Tetragonal Cu5PtNi2 from first principles

Cu5PtNi2 was built from Pd3Ni (P4/mmm; itself a constructed crystal) by replacing 83.3% of the Pd by Cu in an ordered pattern, then replacing Pd by Pt.

We optimised the atoms and lattice with plane-wave r2SCAN in our DFT code, keeping the symmetry. We then ran AM05+SOC (VASP) on the result. For comparison we relaxed it with the hybrid HSE06 (our DFT code) and PBEsol (our DFT code).

Computing times, on virtual CPUs of a shared AMD EPYC server
Method | k-points | One run
r2SCAN (our DFT code) | 10×10×10 | 1.9 min on 1 CPU
PBEsol (our DFT code) | 10×10×10 | 62 s on 1 CPU
AM05+SOC (VASP) | 10×10×10 | not given
r2SCAN (our DFT code, second run) | 10×10×10 | 90 s on 2 CPUs
HSE06 (our DFT code) | 8×8×8 | 57 s on 8 CPUs
One run is the wall time to compute the 8-atom cell from scratch, at fixed geometry with those k-points, plus any analysis of its bands, orbitals and charges, which differs between methods.

The properties listed below are for a state with no moment on Ni. HSE06 tends to make a metal's bands too wide and its moments too large, so a GGA is often nearer to measurement. The density of states is a broadened average over interpolated bands, and can be 20% or more from the value at the Fermi level itself.

Tetragonal, I4/mmm (No. 139), with a = 3.624 Å, c = 14.251 Å
Ni 4e (0, 0, 0.2504)
Cu 2a (0, 0, 0), 8g (0, 1/2, 0.1315)
Pt 2b (0, 0, 1/2)

Property | Method and value
Formation energy (eV/atom) | r2SCAN gives −0.027, HSE06 gives 0.003, PBEsol gives −0.031
Volume per atom (Å³) | r2SCAN gives 11.70, HSE06 gives 11.98, PBEsol gives 11.57
Bulk modulus (GPa) | r2SCAN gives 192, HSE06 gives 166, PBEsol gives 199
Density of states at E_F (states/eV per atom) | r2SCAN gives 0.70, HSE06 gives 0.31, PBEsol gives 0.81, AM05+SOC gives 0.82
Shear modulus (GPa) | r2SCAN gives 65, HSE06 gives 59, PBEsol gives 68
Debye temperature from elasticity (K) | r2SCAN gives 355, HSE06 gives 340, PBEsol gives 363
Highest phonon at Γ (cm⁻¹) | HSE06 gives 256, PBEsol gives 273

It has no band gap in r2SCAN, and the states at the Fermi level are mainly Ni d and Cu d. It has none in HSE06 either.

At 0 K, PBEsol finds no imaginary vibration at the zone centre.